Relaxed structures from a DFT study of the fcc Cu(001) / 15.6 O atoms per nm² / fcc Cu(001) junction

They can include metastable forms and reference structures, such as a clean host or a free molecule. Learned potentials proposed many of the starting structures, and made any amorphous part.

The stack (Cu126O9), relaxed in r2SCAN under constraints:
135
Lattice="7.5851 0 0 0 7.5851 0 0 0 39" pbc="T T F"
Cu 1.264 1.264 6.5
Cu 3.793 1.264 6.5
Cu 6.321 1.264 6.5
Cu 1.264 3.793 6.5
Cu 3.793 3.793 6.5
Cu 6.321 3.793 6.5
Cu 1.264 6.321 6.5
Cu 3.793 6.321 6.5
Cu 6.321 6.321 6.5
Cu 0 0 8.288
Cu 2.528 0 8.288
Cu 5.057 0 8.288
Cu 0 2.528 8.288
Cu 2.528 2.528 8.288
Cu 5.057 2.528 8.288
Cu 0 5.057 8.288
Cu 2.528 5.057 8.288
Cu 5.057 5.057 8.288
Cu 1.264 1.264 10.076
Cu 3.793 1.264 10.076
Cu 6.321 1.264 10.076
Cu 1.264 3.793 10.076
Cu 3.793 3.793 10.076
Cu 6.321 3.793 10.076
Cu 1.264 6.321 10.076
Cu 3.793 6.321 10.076
Cu 6.321 6.321 10.076
Cu 2.534 0.009 11.865
Cu 5.054 0 11.862
Cu 7.577 0.008 11.866
Cu 0.002 2.533 11.868
Cu 2.527 2.534 11.873
Cu 5.055 2.528 11.881
Cu 7.582 5.048 11.86
Cu 2.535 5.05 11.859
Cu 5.056 5.05 11.86
Cu 1.26 1.284 13.647
Cu 1.265 6.314 13.589
Cu 3.796 6.308 13.646
Cu 6.317 6.304 13.636
Cu 3.791 1.272 13.667
Cu 6.31 1.27 13.663
Cu 1.274 3.809 13.677
Cu 3.79 3.794 13.667
Cu 6.325 3.787 13.664
Cu 2.559 0.04 15.382
Cu 7.538 0.028 15.385
Cu 5.053 7.544 15.427
Cu 2.538 2.549 15.494
Cu 5.029 2.519 15.496
Cu 7.577 2.543 15.455
Cu 2.608 5.046 15.496
Cu 5.068 5.027 15.456
Cu 7.552 5.033 15.455
O 1.315 6.38 16.353
Cu 6.295 1.139 17.187
Cu 3.766 1.207 17.23
Cu 1.234 1.275 17.194
Cu 1.287 3.734 17.272
Cu 6.286 3.875 17.287
Cu 3.814 3.863 17.357
Cu 4.979 6.167 17.599
Cu 7.547 6.486 17.703
O 3.677 7.34 18.49
O 6.218 2.431 18.566
Cu 2.379 6.054 18.585
O 0.922 4.891 18.756
O 6.287 6.843 19.019
O 1.125 1.213 19.117
Cu 2.552 2.386 19.228
O 3.818 3.701 19.308
Cu 7.53 2.48 19.943
Cu 6.3 5.365 20.123
Cu 4.937 2.297 20.181
Cu 3.805 0.098 20.433
Cu 3.738 5.129 20.595
Cu 1.28 7.558 20.569
Cu 6.301 0.241 20.669
Cu 1.253 5.131 20.662
O 6.372 3.724 20.935
O 1.256 2.673 21.45
Cu 2.598 1.364 22.296
Cu 5.034 6.4 22.32
Cu 0.007 1.347 22.441
Cu 5.03 1.302 22.428
Cu 5.004 3.844 22.392
Cu 2.538 3.911 22.442
Cu 2.535 6.428 22.36
Cu 7.581 6.449 22.392
Cu 0 3.967 22.532
Cu 1.287 0.116 24.186
Cu 3.775 0.086 24.183
Cu 6.323 0.092 24.182
Cu 3.782 2.612 24.192
Cu 6.3 2.616 24.215
Cu 3.797 5.147 24.162
Cu 1.261 5.183 24.218
Cu 6.294 5.175 24.194
Cu 1.266 2.626 24.267
Cu 2.531 1.359 25.995
Cu 5.047 1.356 25.983
Cu 7.576 1.357 25.987
Cu 2.533 3.901 25.991
Cu 5.047 3.892 25.991
Cu 7.568 3.903 25.981
Cu 2.528 6.418 25.978
Cu 5.048 6.421 25.972
Cu 7.58 6.43 25.988
Cu 1.258 0.101 27.775
Cu 3.786 0.101 27.775
Cu 6.315 0.101 27.775
Cu 1.258 2.629 27.775
Cu 3.786 2.629 27.775
Cu 6.315 2.629 27.775
Cu 1.258 5.158 27.775
Cu 3.786 5.158 27.775
Cu 6.315 5.158 27.775
Cu 2.522 1.365 29.563
Cu 5.051 1.365 29.563
Cu 7.579 1.365 29.563
Cu 2.522 3.893 29.563
Cu 5.051 3.893 29.563
Cu 7.579 3.893 29.563
Cu 2.522 6.422 29.563
Cu 5.051 6.422 29.563
Cu 7.579 6.422 29.563
Cu 1.258 0.101 31.351
Cu 3.786 0.101 31.351
Cu 6.315 0.101 31.351
Cu 1.258 2.629 31.351
Cu 3.786 2.629 31.351
Cu 6.315 2.629 31.351
Cu 1.258 5.158 31.351
Cu 3.786 5.158 31.351
Cu 6.315 5.158 31.351

The stack (Cu125O9), relaxed in r2SCAN under constraints:
134
Lattice="7.5851 0 0 0 7.5851 0 0 0 39" pbc="T T F"
Cu 1.264 1.264 6.5
Cu 3.793 1.264 6.5
Cu 6.321 1.264 6.5
Cu 1.264 3.793 6.5
Cu 3.793 3.793 6.5
Cu 6.321 3.793 6.5
Cu 1.264 6.321 6.5
Cu 3.793 6.321 6.5
Cu 6.321 6.321 6.5
Cu 0 0 8.288
Cu 2.528 0 8.288
Cu 5.057 0 8.288
Cu 0 2.528 8.288
Cu 2.528 2.528 8.288
Cu 5.057 2.528 8.288
Cu 0 5.057 8.288
Cu 2.528 5.057 8.288
Cu 5.057 5.057 8.288
Cu 1.264 1.264 10.076
Cu 3.793 1.264 10.076
Cu 6.321 1.264 10.076
Cu 1.264 3.793 10.076
Cu 3.793 3.793 10.076
Cu 6.321 3.793 10.076
Cu 1.264 6.321 10.076
Cu 3.793 6.321 10.076
Cu 6.321 6.321 10.076
Cu 5.053 0.004 11.866
Cu 7.582 0.003 11.862
Cu 2.529 2.528 11.864
Cu 5.057 2.532 11.871
Cu 7.582 2.531 11.864
Cu 2.53 5.055 11.872
Cu 5.056 5.055 11.878
Cu 7.581 5.051 11.871
Cu 2.527 7.584 11.864
Cu 1.26 1.266 13.646
Cu 1.256 6.317 13.639
Cu 6.32 6.338 13.642
Cu 3.785 1.267 13.653
Cu 6.319 1.275 13.653
Cu 1.266 3.778 13.654
Cu 3.787 3.78 13.664
Cu 6.327 3.783 13.676
Cu 3.785 6.334 13.657
Cu 5.055 0.046 15.45
Cu 7.577 0.007 15.425
Cu 2.515 5.05 15.43
Cu 0.01 5.074 15.425
Cu 5.058 5.084 15.375
Cu 2.484 7.576 15.426
Cu 0.017 2.495 15.472
Cu 2.53 2.488 15.476
Cu 5.054 2.517 15.475
Cu 6.376 3.84 17.138
Cu 3.712 6.36 17.132
Cu 1.317 3.714 17.179
Cu 6.311 6.406 17.211
Cu 1.282 1.213 17.332
Cu 3.772 1.315 17.3
Cu 3.774 3.75 17.252
Cu 1.237 6.239 17.31
Cu 6.287 1.303 17.361
O 5.011 5.119 18.033
O 7.581 7.534 18.288
O 2.897 0.013 18.542
O 6.495 2.731 18.731
O 1.238 4.741 18.879
Cu 4.864 2.479 19.521
Cu 4.43 0.009 19.603
Cu 2.445 3.476 19.551
Cu 4.64 5.087 19.809
Cu 7.577 3.781 20.004
Cu 7.457 7.463 20.25
Cu 2.151 0.531 20.453
O 3.316 2.194 20.537
Cu 1.608 5.698 20.569
O 5.718 0.3 20.868
O 6.967 2.962 21.576
O 4.42 5.321 21.592
Cu 0.655 1.611 22.343
Cu 5.628 1.609 22.404
Cu 3.048 4.181 22.431
Cu 3.113 6.743 22.374
Cu 5.777 6.687 22.441
Cu 3.134 1.686 22.452
Cu 0.621 4.262 22.456
Cu 0.678 6.763 22.481
Cu 5.665 4.14 22.583
Cu 1.91 0.432 24.219
Cu 4.416 0.383 24.214
Cu 6.947 0.403 24.236
Cu 1.856 2.937 24.221
Cu 1.891 5.456 24.242
Cu 4.384 2.894 24.254
Cu 6.927 2.898 24.303
Cu 4.415 5.46 24.305
Cu 6.944 5.472 24.271
Cu 5.665 1.648 26.046
Cu 0.623 1.658 26.036
Cu 3.139 1.662 26.043
Cu 0.616 4.193 26.044
Cu 3.137 4.185 26.042
Cu 5.669 4.183 26.044
Cu 0.631 6.729 26.028
Cu 3.142 6.727 26.029
Cu 5.678 6.726 26.048
Cu 1.879 0.398 27.83
Cu 4.407 0.398 27.83
Cu 6.935 0.398 27.83
Cu 1.879 2.926 27.83
Cu 4.407 2.926 27.83
Cu 6.935 2.926 27.83
Cu 1.879 5.455 27.83
Cu 4.407 5.455 27.83
Cu 6.935 5.455 27.83
Cu 0.614 1.662 29.618
Cu 3.143 1.662 29.618
Cu 5.671 1.662 29.618
Cu 0.614 4.191 29.618
Cu 3.143 4.191 29.618
Cu 5.671 4.191 29.618
Cu 0.614 6.719 29.618
Cu 3.143 6.719 29.618
Cu 5.671 6.719 29.618
Cu 1.879 0.398 31.406
Cu 4.407 0.398 31.406
Cu 6.935 0.398 31.406
Cu 1.879 2.926 31.406
Cu 4.407 2.926 31.406
Cu 6.935 2.926 31.406
Cu 1.879 5.455 31.406
Cu 4.407 5.455 31.406
Cu 6.935 5.455 31.406

The stack (Cu124O9), relaxed in r2SCAN under constraints:
133
Lattice="7.5851 0 0 0 7.5851 0 0 0 39" pbc="T T F"
Cu 1.264 1.264 6.5
Cu 3.793 1.264 6.5
Cu 6.321 1.264 6.5
Cu 1.264 3.793 6.5
Cu 3.793 3.793 6.5
Cu 6.321 3.793 6.5
Cu 1.264 6.321 6.5
Cu 3.793 6.321 6.5
Cu 6.321 6.321 6.5
Cu 0 0 8.288
Cu 2.528 0 8.288
Cu 5.057 0 8.288
Cu 0 2.528 8.288
Cu 2.528 2.528 8.288
Cu 5.057 2.528 8.288
Cu 0 5.057 8.288
Cu 2.528 5.057 8.288
Cu 5.057 5.057 8.288
Cu 1.264 1.264 10.076
Cu 3.793 1.264 10.076
Cu 6.321 1.264 10.076
Cu 1.264 3.793 10.076
Cu 3.793 3.793 10.076
Cu 6.321 3.793 10.076
Cu 1.264 6.321 10.076
Cu 3.793 6.321 10.076
Cu 6.321 6.321 10.076
Cu 2.535 2.534 11.866
Cu 5.06 2.533 11.865
Cu 7.58 2.531 11.859
Cu 2.523 5.056 11.865
Cu 5.054 5.061 11.873
Cu 7.579 5.069 11.872
Cu -0.001 7.576 11.857
Cu 2.535 7.573 11.864
Cu 5.065 7.572 11.871
Cu 3.813 1.247 13.629
Cu 1.273 1.257 13.594
Cu 6.339 1.253 13.65
Cu 1.246 3.802 13.641
Cu 3.779 3.804 13.662
Cu 6.315 3.807 13.651
Cu 1.263 6.318 13.678
Cu 3.782 6.303 13.675
Cu 6.326 6.329 13.696
Cu 2.596 2.558 15.394
Cu 5.066 2.561 15.394
Cu 7.494 2.554 15.415
Cu 2.534 7.529 15.411
Cu 5.156 7.573 15.446
Cu 2.55 5.028 15.504
Cu 5.02 5.042 15.518
Cu 7.461 5.083 15.469
Cu 0.006 7.568 15.57
O 1.263 1.437 16.275
O 3.87 0.204 16.912
O 1.163 4.677 16.867
Cu 3.841 3.602 17.239
Cu 6.262 6.283 17.33
Cu 5.117 1.421 17.642
Cu 7.412 3.658 17.701
Cu 3.775 6.131 17.708
Cu 1.115 6.281 17.776
Cu 2.27 1.552 17.868
O 6.133 2.623 18.592
O 1.088 0.199 18.801
O 3.632 4.665 18.805
O 6.049 6.438 19.251
O 3.463 1.509 19.378
O 0.88 3.847 19.492
Cu 2.252 5.147 20.227
Cu 4.779 0.11 20.261
Cu 7.319 0.113 20.257
Cu 4.804 2.7 20.281
Cu 4.773 5.167 20.327
Cu 7.263 5.169 20.327
Cu 2.273 0.02 20.355
Cu 2.192 2.625 20.394
Cu 7.224 2.553 20.355
Cu 0.946 1.33 22.114
Cu 3.509 1.349 22.135
Cu 6.014 1.337 22.095
Cu 3.506 3.889 22.107
Cu 6.011 3.89 22.118
Cu 0.986 6.388 22.089
Cu 3.508 6.407 22.098
Cu 6.03 6.422 22.126
Cu 0.957 3.881 22.151
Cu 2.233 0.081 23.889
Cu 4.763 0.087 23.906
Cu 7.291 0.079 23.895
Cu 2.231 2.61 23.887
Cu 4.761 2.614 23.9
Cu 7.279 2.61 23.896
Cu 2.237 5.142 23.897
Cu 4.761 5.149 23.901
Cu 7.29 5.147 23.898
Cu 0.968 1.348 25.676
Cu 3.493 1.35 25.683
Cu 6.027 1.348 25.681
Cu 0.968 3.875 25.681
Cu 3.496 3.876 25.68
Cu 6.024 3.878 25.681
Cu 0.972 6.405 25.681
Cu 3.495 6.406 25.681
Cu 6.027 6.405 25.686
Cu 2.233 0.084 27.472
Cu 4.761 0.084 27.472
Cu 7.289 0.084 27.472
Cu 2.233 2.612 27.472
Cu 4.761 2.612 27.472
Cu 7.289 2.612 27.472
Cu 2.233 5.14 27.472
Cu 4.761 5.14 27.472
Cu 7.289 5.14 27.472
Cu 0.969 1.348 29.26
Cu 3.497 1.348 29.26
Cu 6.025 1.348 29.26
Cu 0.969 3.876 29.26
Cu 3.497 3.876 29.26
Cu 6.025 3.876 29.26
Cu 0.969 6.405 29.26
Cu 3.497 6.405 29.26
Cu 6.025 6.405 29.26
Cu 2.233 0.084 31.048
Cu 4.761 0.084 31.048
Cu 7.289 0.084 31.048
Cu 2.233 2.612 31.048
Cu 4.761 2.612 31.048
Cu 7.289 2.612 31.048
Cu 2.233 5.14 31.048
Cu 4.761 5.14 31.048
Cu 7.289 5.14 31.048

The stack (Cu126O9), relaxed in r2SCAN under constraints:
135
Lattice="7.5851 0 0 0 7.5851 0 0 0 39" pbc="T T F"
Cu 1.264 1.264 6.5
Cu 3.793 1.264 6.5
Cu 6.321 1.264 6.5
Cu 1.264 3.793 6.5
Cu 3.793 3.793 6.5
Cu 6.321 3.793 6.5
Cu 1.264 6.321 6.5
Cu 3.793 6.321 6.5
Cu 6.321 6.321 6.5
Cu 0 0 8.288
Cu 2.528 0 8.288
Cu 5.057 0 8.288
Cu 0 2.528 8.288
Cu 2.528 2.528 8.288
Cu 5.057 2.528 8.288
Cu 0 5.057 8.288
Cu 2.528 5.057 8.288
Cu 5.057 5.057 8.288
Cu 1.264 1.264 10.076
Cu 3.793 1.264 10.076
Cu 6.321 1.264 10.076
Cu 1.264 3.793 10.076
Cu 3.793 3.793 10.076
Cu 6.321 3.793 10.076
Cu 1.264 6.321 10.076
Cu 3.793 6.321 10.076
Cu 6.321 6.321 10.076
Cu 5.058 0.004 11.861
Cu 0.003 2.528 11.867
Cu 2.525 2.529 11.867
Cu 5.057 2.528 11.862
Cu 0.003 5.058 11.869
Cu 2.525 5.063 11.868
Cu 5.056 5.053 11.861
Cu 0.004 7.578 11.868
Cu 2.526 7.584 11.869
Cu 3.799 1.259 13.649
Cu 6.323 1.25 13.641
Cu 3.79 3.806 13.641
Cu 6.315 3.797 13.649
Cu 3.807 6.333 13.645
Cu 6.307 6.308 13.645
Cu 1.268 1.259 13.657
Cu 1.261 3.797 13.657
Cu 1.264 6.321 13.681
Cu 2.625 2.546 15.409
Cu 5.057 2.528 15.424
Cu 7.489 2.511 15.409
Cu 2.544 5.091 15.426
Cu 7.569 7.551 15.426
Cu 2.582 0.014 15.458
Cu 7.532 5.043 15.458
Cu 5.019 5.065 15.482
Cu 5.095 7.576 15.482
O 1.264 2.528 16.763
Cu 1.264 6.321 17.092
Cu 6.393 1.16 17.277
Cu 3.981 1.362 17.255
Cu 6.134 3.693 17.255
Cu 3.721 3.895 17.277
Cu 6.306 6.237 17.35
Cu 3.808 6.404 17.35
Cu 1.627 1.036 17.762
Cu 0.903 4.02 17.761
O 0.161 5.543 18.509
O 2.369 7.098 18.509
O 7.487 1.164 18.825
O 2.628 3.89 18.825
O 5.057 6.32 18.824
O 4.281 1.423 19.14
O 5.835 3.632 19.14
Cu 2.758 2.166 19.888
Cu 7.359 2.89 19.888
Cu 5.142 5.071 20.3
Cu 4.974 7.569 20.3
Cu 7.483 0.07 20.372
Cu 2.633 4.985 20.373
Cu 0.099 5.243 20.395
Cu 2.432 7.397 20.395
Cu 5.059 2.527 20.557
O 1.265 2.527 20.886
Cu 1.247 1.167 22.241
Cu 3.78 1.21 22.192
Cu 6.287 1.247 22.225
Cu 3.829 3.807 22.225
Cu 6.337 3.844 22.192
Cu 1.284 3.887 22.241
Cu 1.266 6.32 22.225
Cu 3.802 6.282 22.168
Cu 6.314 6.357 22.168
Cu 7.573 0.001 24.009
Cu 2.535 2.523 23.993
Cu 5.058 2.527 23.971
Cu 7.581 2.531 23.993
Cu 2.544 5.053 24.009
Cu 5.071 5.07 24.005
Cu 7.582 5.062 24.002
Cu 2.534 7.577 24.001
Cu 5.046 7.569 24.005
Cu 1.265 1.265 25.784
Cu 3.793 1.265 25.781
Cu 6.317 1.266 25.782
Cu 1.266 3.789 25.784
Cu 3.799 3.788 25.782
Cu 6.323 3.789 25.781
Cu 1.266 6.319 25.788
Cu 3.789 6.319 25.79
Cu 6.327 6.32 25.79
Cu 0.001 2.527 27.575
Cu 2.53 2.527 27.575
Cu 5.058 2.527 27.575
Cu 0.001 5.055 27.575
Cu 2.53 5.055 27.575
Cu 5.058 5.055 27.575
Cu 0.001 7.584 27.575
Cu 2.53 7.584 27.575
Cu 5.058 7.584 27.575
Cu 1.266 1.263 29.363
Cu 3.794 1.263 29.363
Cu 6.322 1.263 29.363
Cu 1.266 3.791 29.363
Cu 3.794 3.791 29.363
Cu 6.322 3.791 29.363
Cu 1.266 6.319 29.363
Cu 3.794 6.319 29.363
Cu 6.322 6.319 29.363
Cu 0.001 2.527 31.151
Cu 2.53 2.527 31.151
Cu 5.058 2.527 31.151
Cu 0.001 5.055 31.151
Cu 2.53 5.055 31.151
Cu 5.058 5.055 31.151
Cu 0.001 7.584 31.151
Cu 2.53 7.584 31.151
Cu 5.058 7.584 31.151

The stack (Cu124O9), relaxed in r2SCAN under constraints:
133
Lattice="7.5851 0 0 0 7.5851 0 0 0 39" pbc="T T F"
Cu 1.264 1.264 6.5
Cu 3.793 1.264 6.5
Cu 6.321 1.264 6.5
Cu 1.264 3.793 6.5
Cu 3.793 3.793 6.5
Cu 6.321 3.793 6.5
Cu 1.264 6.321 6.5
Cu 3.793 6.321 6.5
Cu 6.321 6.321 6.5
Cu 0 0 8.288
Cu 2.528 0 8.288
Cu 5.057 0 8.288
Cu 0 2.528 8.288
Cu 2.528 2.528 8.288
Cu 5.057 2.528 8.288
Cu 0 5.057 8.288
Cu 2.528 5.057 8.288
Cu 5.057 5.057 8.288
Cu 1.264 1.264 10.076
Cu 3.793 1.264 10.076
Cu 6.321 1.264 10.076
Cu 1.264 3.793 10.076
Cu 3.793 3.793 10.076
Cu 6.321 3.793 10.076
Cu 1.264 6.321 10.076
Cu 3.793 6.321 10.076
Cu 6.321 6.321 10.076
Cu 2.527 0 11.866
Cu 5.053 0 11.862
Cu 7.584 0 11.87
Cu 0.001 2.528 11.868
Cu 2.527 2.53 11.868
Cu 5.057 2.529 11.863
Cu 0.003 5.054 11.874
Cu 2.526 5.056 11.871
Cu 5.061 5.056 11.862
Cu 3.793 1.277 13.647
Cu 6.303 1.265 13.65
Cu 3.804 3.796 13.647
Cu 6.311 6.321 13.648
Cu 1.261 1.267 13.657
Cu 1.271 3.784 13.666
Cu 6.318 3.785 13.654
Cu 1.267 6.32 13.658
Cu 3.799 6.315 13.65
Cu 2.549 0.012 15.394
Cu 7.563 2.514 15.444
Cu 2.568 5.047 15.445
Cu 7.58 5.034 15.416
Cu 7.54 7.583 15.415
Cu 5.028 0.008 15.453
Cu 2.544 2.543 15.458
Cu 5.05 2.536 15.469
Cu 5.08 5.064 15.454
Cu 1.204 6.242 17.095
Cu 1.138 1.325 17.194
Cu 3.877 3.799 17.236
Cu 6.288 1.323 17.286
Cu 3.765 1.373 17.307
Cu 1.283 3.764 17.254
Cu 6.43 3.766 17.297
Cu 6.369 6.214 17.261
Cu 3.844 6.301 17.324
O 2.319 7.541 17.935
O 5.415 7.507 18.364
O 3.794 4.868 18.813
O 3.356 1.938 19.243
Cu 7.578 2.723 19.21
Cu 0.473 5.113 19.165
Cu 5.632 4.793 19.392
Cu 6.925 7.238 19.511
Cu 2.356 0.371 19.734
Cu 2.576 3.822 19.718
Cu 5.035 1.86 19.919
O 0.991 6.649 20.239
O 6.741 1.424 20.402
O 1.183 3.183 20.756
O 5.364 5.421 21.269
O 2.793 0.488 21.534
Cu 4.031 4.21 22.227
Cu 1.382 6.705 22.223
Cu 4.028 6.701 22.229
Cu 6.493 1.656 22.277
Cu 1.404 1.767 22.252
Cu 4.052 1.763 22.299
Cu 6.568 4.175 22.268
Cu 1.522 4.272 22.275
Cu 6.516 6.707 22.301
Cu 0.192 0.417 24.035
Cu 0.196 2.954 24.048
Cu 2.751 2.981 24.045
Cu 2.729 5.498 24.035
Cu 2.707 0.427 24.092
Cu 5.25 0.41 24.065
Cu 5.274 2.953 24.053
Cu 0.217 5.476 24.054
Cu 5.256 5.476 24.122
Cu 1.461 1.7 25.838
Cu 3.992 1.694 25.847
Cu 6.523 1.685 25.852
Cu 1.47 4.218 25.85
Cu 3.992 4.217 25.857
Cu 6.533 4.213 25.854
Cu 1.46 6.746 25.855
Cu 3.985 6.749 25.854
Cu 6.529 6.747 25.856
Cu 0.201 0.426 27.641
Cu 2.729 0.426 27.641
Cu 5.258 0.426 27.641
Cu 0.201 2.954 27.641
Cu 2.729 2.954 27.641
Cu 5.258 2.954 27.641
Cu 0.201 5.483 27.641
Cu 2.729 5.483 27.641
Cu 5.258 5.483 27.641
Cu 1.465 1.69 29.429
Cu 3.994 1.69 29.429
Cu 6.522 1.69 29.429
Cu 1.465 4.218 29.429
Cu 3.994 4.218 29.429
Cu 6.522 4.218 29.429
Cu 1.465 6.747 29.429
Cu 3.994 6.747 29.429
Cu 6.522 6.747 29.429
Cu 0.201 0.426 31.217
Cu 2.729 0.426 31.217
Cu 5.258 0.426 31.217
Cu 0.201 2.954 31.217
Cu 2.729 2.954 31.217
Cu 5.258 2.954 31.217
Cu 0.201 5.483 31.217
Cu 2.729 5.483 31.217
Cu 5.258 5.483 31.217

The stack (Cu123O9), relaxed in r2SCAN under constraints:
132
Lattice="7.5851 0 0 0 7.5851 0 0 0 39" pbc="T T F"
Cu 1.264 1.264 6.5
Cu 3.793 1.264 6.5
Cu 6.321 1.264 6.5
Cu 1.264 3.793 6.5
Cu 3.793 3.793 6.5
Cu 6.321 3.793 6.5
Cu 1.264 6.321 6.5
Cu 3.793 6.321 6.5
Cu 6.321 6.321 6.5
Cu 0 0 8.288
Cu 2.528 0 8.288
Cu 5.057 0 8.288
Cu 0 2.528 8.288
Cu 2.528 2.528 8.288
Cu 5.057 2.528 8.288
Cu 0 5.057 8.288
Cu 2.528 5.057 8.288
Cu 5.057 5.057 8.288
Cu 1.264 1.264 10.076
Cu 3.793 1.264 10.076
Cu 6.321 1.264 10.076
Cu 1.264 3.793 10.076
Cu 3.793 3.793 10.076
Cu 6.321 3.793 10.076
Cu 1.264 6.321 10.076
Cu 3.793 6.321 10.076
Cu 6.321 6.321 10.076
Cu 0.001 0.001 11.875
Cu 2.529 -0.001 11.872
Cu 5.056 0 11.872
Cu 0 2.526 11.867
Cu 2.527 2.528 11.864
Cu 5.058 2.528 11.864
Cu 2.527 5.058 11.868
Cu 5.058 5.057 11.87
Cu 7.584 5.057 11.877
Cu 3.794 1.276 13.65
Cu 1.267 3.782 13.648
Cu 1.274 1.271 13.662
Cu 6.314 1.271 13.664
Cu 3.793 3.786 13.651
Cu 6.317 3.781 13.655
Cu 1.268 6.322 13.664
Cu 3.794 6.319 13.66
Cu 6.316 6.324 13.66
Cu 0.001 0.024 15.427
Cu 2.551 0.011 15.445
Cu 0 5.038 15.421
Cu 2.532 5.036 15.439
Cu 5.045 5.036 15.436
Cu 5.039 0.02 15.45
Cu 0.003 2.513 15.453
Cu 2.546 2.537 15.483
Cu 5.042 2.533 15.484
Cu 1.262 6.248 17.143
Cu 6.32 6.265 17.129
Cu 1.253 3.779 17.239
Cu 6.34 3.847 17.216
Cu 3.799 6.333 17.22
Cu 6.347 1.25 17.279
Cu 1.28 1.332 17.264
Cu 3.783 1.292 17.259
Cu 3.75 3.793 17.36
O 1.396 7.521 18.539
O 6.232 7.374 18.624
O 6.203 2.675 18.663
O 3.609 5.147 18.7
O 3.846 1.183 19.196
Cu 0.181 3.118 19.464
Cu 0.081 6.79 19.655
Cu 2.838 2.566 19.855
Cu 4.881 5.589 19.909
Cu 2.836 7.405 20.004
Cu 5.452 1.288 20.118
O 1.531 3.561 20.614
O 6.43 5.984 20.813
O 1.512 6.356 20.79
O 7.113 1.302 20.978
Cu 1.529 4.9 22.106
Cu 1.476 2.35 22.167
Cu 4.01 2.326 22.169
Cu 4.056 4.855 22.202
Cu 4.056 7.416 22.164
Cu 6.536 7.444 22.246
Cu 6.463 2.435 22.318
Cu 6.547 4.834 22.291
Cu 1.562 7.487 22.307
Cu 0.249 1.11 24.036
Cu 2.764 1.121 24.004
Cu 5.268 1.085 24.028
Cu 0.25 3.643 24.012
Cu 2.749 3.633 23.96
Cu 5.263 3.629 24.024
Cu 2.786 6.131 23.988
Cu 0.259 6.153 24.01
Cu 5.29 6.172 24.011
Cu 1.5 2.376 25.808
Cu 4.017 2.369 25.804
Cu 6.553 2.367 25.805
Cu 1.507 4.893 25.8
Cu 4.025 4.891 25.805
Cu 6.557 4.896 25.801
Cu 1.509 7.418 25.799
Cu 4.02 7.419 25.805
Cu 6.563 7.422 25.798
Cu 0.235 1.102 27.595
Cu 2.763 1.102 27.595
Cu 5.292 1.102 27.595
Cu 0.235 3.63 27.595
Cu 2.763 3.63 27.595
Cu 5.292 3.63 27.595
Cu 0.235 6.158 27.595
Cu 2.763 6.158 27.595
Cu 5.292 6.158 27.595
Cu 1.499 2.366 29.383
Cu 4.027 2.366 29.383
Cu 6.556 2.366 29.383
Cu 1.499 4.894 29.383
Cu 4.027 4.894 29.383
Cu 6.556 4.894 29.383
Cu 1.499 7.422 29.383
Cu 4.027 7.422 29.383
Cu 6.556 7.422 29.383
Cu 0.235 1.102 31.171
Cu 2.763 1.102 31.171
Cu 5.292 1.102 31.171
Cu 0.235 3.63 31.171
Cu 2.763 3.63 31.171
Cu 5.292 3.63 31.171
Cu 0.235 6.158 31.171
Cu 2.763 6.158 31.171
Cu 5.292 6.158 31.171

One of the parted halves (Cu63O4), relaxed in r2SCAN with the first 27 atoms held:
67
Lattice="7.5851 0 0 0 7.5851 0 0 0 39" pbc="T T F"
Cu 1.264 1.264 6.5
Cu 3.793 1.264 6.5
Cu 6.321 1.264 6.5
Cu 1.264 3.793 6.5
Cu 3.793 3.793 6.5
Cu 6.321 3.793 6.5
Cu 1.264 6.321 6.5
Cu 3.793 6.321 6.5
Cu 6.321 6.321 6.5
Cu 0 0 8.288
Cu 2.528 0 8.288
Cu 5.057 0 8.288
Cu 0 2.528 8.288
Cu 2.528 2.528 8.288
Cu 5.057 2.528 8.288
Cu 0 5.057 8.288
Cu 2.528 5.057 8.288
Cu 5.057 5.057 8.288
Cu 1.264 1.264 10.076
Cu 3.793 1.264 10.076
Cu 6.321 1.264 10.076
Cu 1.264 3.793 10.076
Cu 3.793 3.793 10.076
Cu 6.321 3.793 10.076
Cu 1.264 6.321 10.076
Cu 3.793 6.321 10.076
Cu 6.321 6.321 10.076
Cu 2.53 0.001 11.869
Cu 5.059 0.003 11.864
Cu 2.531 2.526 11.876
Cu 5.053 2.529 11.869
Cu 7.582 2.526 11.868
Cu 2.53 5.058 11.859
Cu 5.057 5.059 11.869
Cu 7.582 5.059 11.876
Cu 0 7.582 11.869
Cu 1.267 1.262 13.66
Cu 3.792 1.256 13.672
Cu 6.321 1.264 13.667
Cu 1.257 3.786 13.654
Cu 3.785 3.807 13.658
Cu 6.319 3.795 13.66
Cu 1.278 6.313 13.656
Cu 3.805 6.334 13.665
Cu 6.311 6.32 13.672
Cu 5.039 2.555 15.391
Cu 2.543 5.071 15.412
Cu 0.025 7.567 15.39
Cu 5.076 0.021 15.472
Cu 2.517 2.537 15.451
Cu 7.559 2.501 15.471
Cu 0.007 5.045 15.45
Cu 5.035 5.072 15.484
Cu 2.543 7.563 15.484
Cu 1.287 1.282 17.189
Cu 3.736 1.345 17.2
Cu 1.221 3.749 17.183
Cu 6.339 3.816 17.188
Cu 6.399 6.265 17.2
Cu 3.776 3.757 17.364
Cu 1.227 6.304 17.36
Cu 3.71 6.242 17.615
O 4.995 7.525 17.627
Cu 6.491 1.435 17.984
O 2.444 4.973 18.093
O 0.174 0.092 18.168
O 5.15 2.705 18.171
